Relaxed surfaces of Zr2Sn (P63/mmc)

Miller indices refer to the conventional cell with roughly a = 5.0 Å, c = 6.1 Å. A slab's termination, or an adsorbate's site, needn't be the most stable one. Unless it was free, the lattice is the bulk crystal's, which may come from another functional.

A (11-20) slab (10 Sn and 20 Zr atoms), relaxed in r2SCAN:
30
Lattice="5.9764 0 0 0 8.7648 0 0 0 25.1208" pbc="T T F"
Sn 4.482 2.728 7.242
Sn 1.494 6.037 7.242
Zr 1.494 3.075 7.546
Zr 4.482 5.689 7.546
Zr 0 0 7.663
Zr 2.988 0 7.663
Sn 1.494 1.489 10.016
Zr 4.482 1.48 10.021
Zr 0 4.382 9.959
Zr 2.988 4.382 9.959
Zr 1.494 7.285 10.021
Sn 4.482 7.276 10.016
Zr 0 0 12.56
Zr 2.988 0 12.56
Zr 1.494 2.911 12.56
Sn 4.482 2.935 12.56
Sn 1.494 5.83 12.56
Zr 4.482 5.854 12.56
Sn 1.494 1.489 15.105
Zr 4.482 1.48 15.1
Zr 1.494 7.285 15.1
Sn 4.482 7.276 15.105
Zr 0 4.382 15.162
Zr 2.988 4.382 15.162
Zr 0 0 17.458
Zr 2.988 0 17.458
Zr 1.494 3.075 17.575
Zr 4.482 5.689 17.575
Sn 4.482 2.728 17.879
Sn 1.494 6.037 17.879

A (0001) slab (6 Sn and 12 Zr atoms), relaxed in r2SCAN with the first 9 atoms held:
18
Lattice="5.0604 0 0 -2.5302 4.3824 0 0 0 31.435" pbc="T T F"
Zr 0 0 11.982
Sn 2.53 1.461 13.476
Zr 0 2.922 13.476
Zr 0 0 14.97
Zr 2.53 1.461 16.465
Sn 0 2.922 16.465
Zr 0 0 17.959
Sn 2.53 1.461 19.453
Zr 0 2.922 19.453
Sn 2.53 1.461 7.399
Zr 0 2.922 7.616
Zr 0 0 9.006
Zr 2.53 1.461 10.44
Sn 0 2.922 10.507
Zr 0 0 20.938
Zr 2.53 1.461 22.307
Sn 0 2.922 22.773
Zr 0 0 23.731

A (21-30) slab (28 Sn and 56 Zr atoms), relaxed in r2SCAN:
84
Lattice="5.9764 0 0 0 26.777 0 0 0 26.5948" pbc="T T F"
Zr 3.155 26.565 7.764
Zr 5.809 26.565 7.764
Sn 1.494 23.933 7.87
Sn 1.494 10.451 8.13
Zr 4.482 10.231 8.238
Zr 4.482 23.65 8.181
Sn 4.482 20.688 8.316
Sn 4.482 7.311 8.357
Zr 1.494 21.107 8.636
Zr 1.494 7.648 8.699
Sn 1.494 2.071 9.259
Zr 3 4.812 9.328
Zr 5.964 4.812 9.328
Zr 2.996 18.188 9.322
Zr 5.968 18.188 9.322
Sn 1.494 15.466 9.358
Zr 4.482 1.89 9.774
Zr 4.482 15.252 9.767
Zr 1.494 12.594 10.068
Sn 4.482 12.376 10.242
Zr 1.494 25.934 10.172
Sn 4.482 25.741 10.328
Zr 2.993 9.523 10.789
Zr 5.972 9.523 10.789
Zr 0.011 22.924 10.767
Zr 2.977 22.924 10.767
Zr 4.482 20.123 11.343
Sn 1.494 6.656 11.44
Zr 4.482 6.725 11.393
Sn 1.494 20.08 11.362
Zr 1.494 3.715 11.866
Sn 4.482 3.839 11.949
Zr 1.494 17.17 11.892
Sn 4.482 17.211 11.929
Zr 2.998 0.952 12.448
Zr 5.967 0.952 12.448
Zr 2.993 14.351 12.369
Zr 5.972 14.351 12.369
Sn 1.494 11.508 12.889
Zr 4.482 11.445 13.022
Sn 1.494 24.883 12.971
Zr 4.482 24.84 13.068
Zr 1.494 22.02 13.527
Zr 1.494 8.638 13.573
Sn 4.482 21.977 13.624
Sn 4.482 8.575 13.706
Zr 0.009 19.131 14.146
Zr 2.979 19.131 14.146
Zr 0.004 5.731 14.225
Zr 2.984 5.731 14.225
Sn 1.494 16.243 14.646
Sn 1.494 2.872 14.665
Zr 4.482 2.912 14.703
Zr 4.482 16.368 14.729
Sn 4.482 0.003 15.233
Zr 1.494 13.357 15.202
Sn 4.482 13.427 15.154
Zr 1.494 26.737 15.252
Zr 0.005 10.56 15.805
Zr 2.984 10.56 15.805
Zr 3 23.936 15.828
Zr 5.965 23.936 15.828
Sn 1.494 21.119 16.267
Sn 1.494 7.707 16.353
Zr 4.482 20.926 16.423
Zr 4.482 7.488 16.527
Zr 1.494 4.831 16.828
Zr 1.494 18.192 16.821
Sn 4.482 4.617 17.236
Zr 0.008 1.895 17.273
Zr 2.98 1.895 17.273
Zr 0.012 15.271 17.266
Zr 2.976 15.271 17.266
Sn 4.482 18.012 17.336
Zr 4.482 12.435 17.896
Zr 4.482 25.753 17.958
Sn 1.494 12.772 18.238
Sn 1.494 26.171 18.279
Zr 1.494 9.852 18.356
Zr 1.494 23.21 18.414
Sn 4.482 9.631 18.465
Sn 4.482 22.927 18.725
Zr 0.167 20.295 18.831
Zr 2.821 20.295 18.831

A (10-10) slab (16 Sn and 32 Zr atoms), relaxed in r2SCAN:
48
Lattice="5.9764 0 0 0 10.1208 0 0 0 32.5297" pbc="T T F"
Zr 3.134 0 7.848
Zr 5.83 0 7.848
Sn 1.494 2.533 8.696
Sn 1.494 7.587 8.696
Zr 4.482 2.579 9.083
Zr 4.482 7.541 9.083
Zr 1.494 5.06 10.231
Zr 1.494 0 10.365
Sn 4.482 0 10.537
Sn 4.482 5.06 10.509
Zr 2.995 2.542 11.855
Zr 5.969 2.542 11.855
Zr 2.995 7.579 11.855
Zr 5.969 7.579 11.855
Sn 1.494 5.06 13.236
Sn 1.494 0 13.328
Zr 4.482 0 13.412
Zr 4.482 5.06 13.393
Zr 1.494 2.548 14.771
Sn 4.482 2.534 14.827
Zr 1.494 7.573 14.771
Sn 4.482 7.586 14.827
Zr 2.989 0 16.268
Zr 5.975 0 16.268
Zr 0.001 5.06 16.262
Zr 2.987 5.06 16.262
Sn 1.494 2.526 17.703
Sn 1.494 7.595 17.703
Zr 4.482 2.513 17.759
Zr 4.482 7.608 17.759
Zr 1.494 0 19.137
Zr 1.494 5.06 19.118
Sn 4.482 5.06 19.201
Sn 4.482 0 19.294
Zr 0.007 2.519 20.675
Zr 2.981 2.519 20.675
Zr 0.007 7.602 20.675
Zr 2.981 7.602 20.675
Sn 1.494 0 22.02
Sn 1.494 5.06 21.993
Zr 4.482 5.06 22.165
Zr 4.482 0 22.299
Zr 1.494 2.481 23.447
Zr 1.494 7.64 23.447
Sn 4.482 2.527 23.834
Sn 4.482 7.594 23.834
Zr 0.146 5.06 24.682
Zr 2.842 5.06 24.682
